Relaxed structures from a DFT study of SiCl3 adsorbed on Ni/Si-terminated NiSi(111)

They can include metastable forms and reference structures, such as a clean host or a free molecule. Learned potentials proposed many of the starting structures, and made any amorphous part.

A slab (Cl3Ni42Si49), relaxed in rev-vdW-DF2 with the first 51 atoms held:
94
Lattice="12.2077 0 0 -3.6401 9.4845 0 0 0 25" pbc="T T F"
Si 10.925 0.632 6
Si 5.643 3.794 6
Si 0.36 6.955 6
Ni 10.224 2.833 6.214
Ni 4.942 5.995 6.214
Ni -0.341 9.156 6.214
Si 5.426 0.475 6.349
Si 0.144 3.637 6.349
Si 7.069 6.798 6.349
Si 1.746 1.488 6.425
Si 8.671 4.65 6.425
Si 3.389 7.811 6.425
Ni 3.874 2.291 6.56
Ni -1.409 5.453 6.56
Ni 5.516 8.614 6.56
Si 8.455 1.331 6.774
Si 3.172 4.492 6.774
Si -2.11 7.654 6.774
Ni 6.365 2.25 7.511
Ni 1.083 5.412 7.511
Ni 8.008 8.573 7.511
Ni -0.119 1.743 7.78
Ni 6.806 4.905 7.78
Ni 1.523 8.066 7.78
Si 9.998 2.662 8.517
Si 4.716 5.824 8.517
Si -0.567 8.985 8.517
Ni 2.372 1.702 8.731
Ni 9.297 4.863 8.731
Ni 4.015 8.025 8.731
Si 6.102 0.357 8.942
Si 4.499 2.505 8.866
Si 0.82 3.518 8.942
Si -0.783 5.667 8.866
Si 7.745 6.68 8.942
Si 6.142 8.828 8.866
Ni 8.229 1.16 9.077
Ni 2.947 4.321 9.077
Ni -2.336 7.483 9.077
Si 0.603 0.2 9.291
Si 7.528 3.361 9.291
Si 2.246 6.522 9.291
Ni 10.721 1.119 10.028
Ni 5.438 4.28 10.028
Ni 0.156 7.441 10.028
Ni 4.236 0.612 10.296
Ni -1.046 3.773 10.296
Ni 5.879 6.934 10.296
Si 2.147 1.531 11.033
Si 9.072 4.692 11.033
Si 3.789 7.854 11.033
Ni 1.439 3.716 11.231
Ni 8.365 6.882 11.229
Ni 6.707 0.563 11.259
Si 8.855 1.339 11.418
Si 3.574 4.517 11.407
Si -1.703 7.672 11.424
Si 5.167 2.381 11.459
Si -0.114 5.528 11.485
Si 6.809 8.69 11.502
Ni 0.383 0.007 11.577
Ni 7.304 3.169 11.578
Ni 2.021 6.332 11.577
Si -0.322 2.224 11.799
Si 6.609 5.39 11.793
Si 1.321 8.542 11.769
Ni 9.763 3.135 12.543
Ni 4.487 6.303 12.543
Ni -0.814 9.461 12.598
Ni 3.283 2.63 12.823
Ni -2 5.766 12.854
Ni 4.912 8.942 12.869
Si 1.278 3.433 13.642
Si 8.2 6.623 13.636
Si 6.515 0.287 13.664
Ni 5.721 2.53 13.676
Ni 0.451 5.671 13.708
Ni 7.357 8.854 13.73
Si 0.918 0.073 13.946
Si 7.851 3.198 13.939
Si 2.584 6.349 13.94
Ni 1.143 8.163 13.944
Si 9.485 1.244 14.037
Ni -0.519 1.873 13.992
Si 4.224 4.389 14.019
Ni 6.43 5.028 13.983
Si -1.065 7.537 14.009
Si 4.154 0.952 14.243
Si -1.081 4.074 14.233
Si 5.838 7.232 14.242
Si 3.773 1.118 16.557
Cl 3.026 2.982 17.071
Cl -1.196 9.209 17.315
Cl 5.567 0.868 17.546

A slab (Cl3Ni42Si49), relaxed in rev-vdW-DF2 with the first 51 atoms held:
94
Lattice="12.2077 0 0 -3.6401 9.4845 0 0 0 25" pbc="T T F"
Si 10.925 0.632 6
Si 5.643 3.794 6
Si 0.36 6.955 6
Ni 10.224 2.833 6.214
Ni 4.942 5.995 6.214
Ni -0.341 9.156 6.214
Si 5.426 0.475 6.349
Si 0.144 3.637 6.349
Si 7.069 6.798 6.349
Si 1.746 1.488 6.425
Si 8.671 4.65 6.425
Si 3.389 7.811 6.425
Ni 3.874 2.291 6.56
Ni -1.409 5.453 6.56
Ni 5.516 8.614 6.56
Si 8.455 1.331 6.774
Si 3.172 4.492 6.774
Si -2.11 7.654 6.774
Ni 6.365 2.25 7.511
Ni 1.083 5.412 7.511
Ni 8.008 8.573 7.511
Ni -0.119 1.743 7.78
Ni 6.806 4.905 7.78
Ni 1.523 8.066 7.78
Si 9.998 2.662 8.517
Si 4.716 5.824 8.517
Si -0.567 8.985 8.517
Ni 2.372 1.702 8.731
Ni 9.297 4.863 8.731
Ni 4.015 8.025 8.731
Si 6.102 0.357 8.942
Si 4.499 2.505 8.866
Si 0.82 3.518 8.942
Si -0.783 5.667 8.866
Si 7.745 6.68 8.942
Si 6.142 8.828 8.866
Ni 8.229 1.16 9.077
Ni 2.947 4.321 9.077
Ni -2.336 7.483 9.077
Si 0.603 0.2 9.291
Si 7.528 3.361 9.291
Si 2.246 6.522 9.291
Ni 10.721 1.119 10.028
Ni 5.438 4.28 10.028
Ni 0.156 7.441 10.028
Ni 4.236 0.612 10.296
Ni -1.046 3.773 10.296
Ni 5.879 6.934 10.296
Si 2.147 1.531 11.033
Si 9.072 4.692 11.033
Si 3.789 7.854 11.033
Ni 1.439 3.716 11.231
Ni 8.365 6.882 11.229
Ni 6.707 0.563 11.259
Si 8.855 1.339 11.418
Si 3.574 4.517 11.407
Si -1.703 7.672 11.424
Si 5.167 2.381 11.459
Si -0.114 5.528 11.485
Si 6.809 8.69 11.502
Ni 0.383 0.007 11.577
Ni 7.304 3.168 11.578
Ni 2.021 6.332 11.577
Si -0.322 2.224 11.799
Si 6.609 5.39 11.793
Si 1.321 8.542 11.769
Ni 9.763 3.135 12.543
Ni 4.487 6.303 12.543
Ni -0.814 9.461 12.598
Ni 3.283 2.63 12.823
Ni -2 5.766 12.854
Ni 4.912 8.942 12.869
Si 1.278 3.433 13.642
Si 8.2 6.623 13.636
Si 6.515 0.287 13.664
Ni 5.721 2.53 13.676
Ni 0.451 5.671 13.709
Ni 7.358 8.854 13.729
Si 0.918 0.072 13.946
Si 7.851 3.198 13.938
Si 2.584 6.349 13.94
Ni 1.144 8.162 13.943
Si 9.485 1.244 14.037
Ni -0.518 1.873 13.993
Si 4.224 4.389 14.019
Ni 6.43 5.028 13.983
Si -1.065 7.537 14.009
Si 4.154 0.951 14.242
Si -1.081 4.073 14.233
Si 5.839 7.232 14.242
Si 3.775 1.115 16.557
Cl 3.015 2.974 17.073
Cl -1.181 9.196 17.316
Cl 5.573 0.878 17.542

A slab (Cl3Ni42Si49), relaxed in rev-vdW-DF2 with the first 51 atoms held:
94
Lattice="12.2077 0 0 -3.6401 9.4845 0 0 0 25" pbc="T T F"
Si 10.925 0.632 6
Si 5.643 3.794 6
Si 0.36 6.955 6
Ni 10.224 2.833 6.214
Ni 4.942 5.995 6.214
Ni -0.341 9.156 6.214
Si 5.426 0.475 6.349
Si 0.144 3.637 6.349
Si 7.069 6.798 6.349
Si 1.746 1.488 6.425
Si 8.671 4.65 6.425
Si 3.389 7.811 6.425
Ni 3.874 2.291 6.56
Ni -1.409 5.453 6.56
Ni 5.516 8.614 6.56
Si 8.455 1.331 6.774
Si 3.172 4.492 6.774
Si -2.11 7.654 6.774
Ni 6.365 2.25 7.511
Ni 1.083 5.412 7.511
Ni 8.008 8.573 7.511
Ni -0.119 1.743 7.78
Ni 6.806 4.905 7.78
Ni 1.523 8.066 7.78
Si 9.998 2.662 8.517
Si 4.716 5.824 8.517
Si -0.567 8.985 8.517
Ni 2.372 1.702 8.731
Ni 9.297 4.863 8.731
Ni 4.015 8.025 8.731
Si 6.102 0.357 8.942
Si 4.499 2.505 8.866
Si 0.82 3.518 8.942
Si -0.783 5.667 8.866
Si 7.745 6.68 8.942
Si 6.142 8.828 8.866
Ni 8.229 1.16 9.077
Ni 2.947 4.321 9.077
Ni -2.336 7.483 9.077
Si 0.603 0.2 9.291
Si 7.528 3.361 9.291
Si 2.246 6.522 9.291
Ni 10.721 1.119 10.028
Ni 5.438 4.28 10.028
Ni 0.156 7.441 10.028
Ni 4.236 0.612 10.296
Ni -1.046 3.773 10.296
Ni 5.879 6.934 10.296
Si 2.147 1.531 11.033
Si 9.072 4.692 11.033
Si 3.789 7.854 11.033
Ni 6.726 0.557 11.229
Ni 8.365 6.88 11.236
Ni 1.425 3.725 11.255
Si 8.861 1.352 11.406
Si 3.576 4.501 11.417
Si -0.114 5.549 11.45
Si -1.7 7.674 11.408
Si 5.17 2.367 11.492
Si 6.8 8.69 11.46
Ni -3.259 9.466 11.547
Ni 7.31 3.166 11.584
Ni 2.025 6.329 11.582
Si -0.313 2.204 11.808
Si 6.606 5.384 11.797
Si 1.326 8.551 11.793
Ni 4.489 6.298 12.537
Ni -0.799 9.465 12.542
Ni 9.759 3.137 12.588
Ni -2.003 5.806 12.826
Ni 3.281 2.612 12.862
Ni 4.925 8.931 12.86
Si 6.546 0.286 13.633
Si 1.274 3.456 13.639
Si 8.196 6.591 13.642
Ni 5.71 2.52 13.723
Ni 0.454 5.681 13.677
Ni 7.374 8.821 13.665
Si 0.928 0.044 13.892
Si 2.589 6.368 13.943
Si 9.471 1.231 13.98
Si 7.835 3.211 13.961
Si 4.213 4.405 14.041
Ni 6.417 5.026 13.992
Si -1.06 7.566 14.032
Ni 1.145 8.18 13.983
Ni -0.533 1.898 14.093
Si 4.189 0.903 14.247
Si -1.126 4.162 14.172
Si 5.837 7.229 14.238
Si -0.616 2.189 16.26
Cl 10.517 4.269 16.423
Cl 1.129 2.637 17.297
Cl 10.445 1.09 17.59

A slab (Cl3Ni42Si49), relaxed in rev-vdW-DF2 with the first 51 atoms held:
94
Lattice="12.2077 0 0 -3.6401 9.4845 0 0 0 25" pbc="T T F"
Si 10.925 0.632 6
Si 5.643 3.794 6
Si 0.36 6.955 6
Ni 10.224 2.833 6.214
Ni 4.942 5.995 6.214
Ni -0.341 9.156 6.214
Si 5.426 0.475 6.349
Si 0.144 3.637 6.349
Si 7.069 6.798 6.349
Si 1.746 1.488 6.425
Si 8.671 4.65 6.425
Si 3.389 7.811 6.425
Ni 3.874 2.291 6.56
Ni -1.409 5.453 6.56
Ni 5.516 8.614 6.56
Si 8.455 1.331 6.774
Si 3.172 4.492 6.774
Si -2.11 7.654 6.774
Ni 6.365 2.25 7.511
Ni 1.083 5.412 7.511
Ni 8.008 8.573 7.511
Ni -0.119 1.743 7.78
Ni 6.806 4.905 7.78
Ni 1.523 8.066 7.78
Si 9.998 2.662 8.517
Si 4.716 5.824 8.517
Si -0.567 8.985 8.517
Ni 2.372 1.702 8.731
Ni 9.297 4.863 8.731
Ni 4.015 8.025 8.731
Si 6.102 0.357 8.942
Si 4.499 2.505 8.866
Si 0.82 3.518 8.942
Si -0.783 5.667 8.866
Si 7.745 6.68 8.942
Si 6.142 8.828 8.866
Ni 8.229 1.16 9.077
Ni 2.947 4.321 9.077
Ni -2.336 7.483 9.077
Si 0.603 0.2 9.291
Si 7.528 3.361 9.291
Si 2.246 6.522 9.291
Ni 10.721 1.119 10.028
Ni 5.438 4.28 10.028
Ni 0.156 7.441 10.028
Ni 4.236 0.612 10.296
Ni -1.046 3.773 10.296
Ni 5.879 6.934 10.296
Si 2.147 1.531 11.033
Si 9.072 4.692 11.033
Si 3.789 7.854 11.033
Ni 1.439 3.716 11.23
Ni 8.365 6.882 11.229
Ni 6.707 0.563 11.259
Si 8.855 1.339 11.418
Si 3.574 4.517 11.407
Si -1.703 7.672 11.424
Si 5.167 2.381 11.459
Si -0.114 5.528 11.485
Si 6.809 8.69 11.502
Ni 0.383 0.007 11.577
Ni 7.304 3.169 11.578
Ni 2.021 6.332 11.577
Si -0.322 2.224 11.799
Si 6.609 5.39 11.793
Si 1.321 8.542 11.769
Ni 9.763 3.135 12.543
Ni 4.487 6.303 12.543
Ni -0.814 9.461 12.598
Ni 3.283 2.63 12.823
Ni -2 5.766 12.854
Ni 4.912 8.942 12.869
Si 1.278 3.433 13.641
Si 8.2 6.623 13.636
Si 6.515 0.287 13.664
Ni 5.72 2.53 13.677
Ni 0.451 5.672 13.709
Ni 7.358 8.854 13.729
Si 0.918 0.073 13.946
Si 7.851 3.198 13.938
Si 2.584 6.35 13.94
Ni 1.143 8.163 13.944
Si 9.485 1.244 14.037
Ni -0.519 1.874 13.993
Si 4.223 4.389 14.019
Ni 6.43 5.029 13.984
Si -1.065 7.537 14.009
Si 4.153 0.952 14.243
Si -1.081 4.074 14.233
Si 5.838 7.232 14.242
Si 3.77 1.118 16.557
Cl 3.014 2.979 17.07
Cl -1.193 9.204 17.316
Cl 5.564 0.877 17.547

A slab (Cl3Ni42Si49), relaxed in rev-vdW-DF2 with the first 51 atoms held:
94
Lattice="12.2077 0 0 -3.6401 9.4845 0 0 0 25" pbc="T T F"
Si 10.925 0.632 6
Si 5.643 3.794 6
Si 0.36 6.955 6
Ni 10.224 2.833 6.214
Ni 4.942 5.995 6.214
Ni -0.341 9.156 6.214
Si 5.426 0.475 6.349
Si 0.144 3.637 6.349
Si 7.069 6.798 6.349
Si 1.746 1.488 6.425
Si 8.671 4.65 6.425
Si 3.389 7.811 6.425
Ni 3.874 2.291 6.56
Ni -1.409 5.453 6.56
Ni 5.516 8.614 6.56
Si 8.455 1.331 6.774
Si 3.172 4.492 6.774
Si -2.11 7.654 6.774
Ni 6.365 2.25 7.511
Ni 1.083 5.412 7.511
Ni 8.008 8.573 7.511
Ni -0.119 1.743 7.78
Ni 6.806 4.905 7.78
Ni 1.523 8.066 7.78
Si 9.998 2.662 8.517
Si 4.716 5.824 8.517
Si -0.567 8.985 8.517
Ni 2.372 1.702 8.731
Ni 9.297 4.863 8.731
Ni 4.015 8.025 8.731
Si 6.102 0.357 8.942
Si 4.499 2.505 8.866
Si 0.82 3.518 8.942
Si -0.783 5.667 8.866
Si 7.745 6.68 8.942
Si 6.142 8.828 8.866
Ni 8.229 1.16 9.077
Ni 2.947 4.321 9.077
Ni -2.336 7.483 9.077
Si 0.603 0.2 9.291
Si 7.528 3.361 9.291
Si 2.246 6.522 9.291
Ni 10.721 1.119 10.028
Ni 5.438 4.28 10.028
Ni 0.156 7.441 10.028
Ni 4.236 0.612 10.296
Ni -1.046 3.773 10.296
Ni 5.879 6.934 10.296
Si 2.147 1.531 11.033
Si 9.072 4.692 11.033
Si 3.789 7.854 11.033
Ni 1.453 3.72 11.219
Ni 8.371 6.891 11.236
Ni 6.706 0.566 11.282
Si 8.856 1.332 11.417
Si 5.174 2.39 11.45
Si 3.584 4.517 11.413
Si -1.701 7.676 11.408
Si -0.102 5.527 11.473
Si 6.829 8.686 11.493
Ni 0.392 0.029 11.599
Ni 7.312 3.171 11.581
Ni 2.029 6.326 11.574
Si -0.312 2.24 11.778
Si 6.616 5.393 11.792
Si 1.319 8.536 11.772
Ni 9.764 3.127 12.523
Ni 4.497 6.3 12.55
Ni -0.846 9.454 12.627
Ni 3.291 2.625 12.833
Ni -1.99 5.74 12.822
Ni 4.949 8.92 12.861
Si 1.275 3.442 13.621
Si 8.231 6.641 13.636
Si 6.572 0.223 13.69
Ni 5.755 2.503 13.674
Ni 0.451 5.665 13.705
Ni 7.368 8.851 13.742
Ni -0.522 1.862 13.944
Si 7.885 3.196 13.936
Si 2.585 6.339 13.934
Ni 1.138 8.154 13.95
Si 9.494 1.236 14.042
Si 4.247 4.386 14.025
Ni 6.455 5.016 13.983
Si -1.072 7.49 13.984
Si 0.931 0.015 14.078
Si 4.234 0.923 14.116
Si -1.087 4.059 14.218
Si 5.862 7.217 14.25
Si 1.462 0.427 16.337
Cl 3.549 1.132 16.471
Cl 0.471 1.891 17.402
Cl -2.198 8.216 17.52
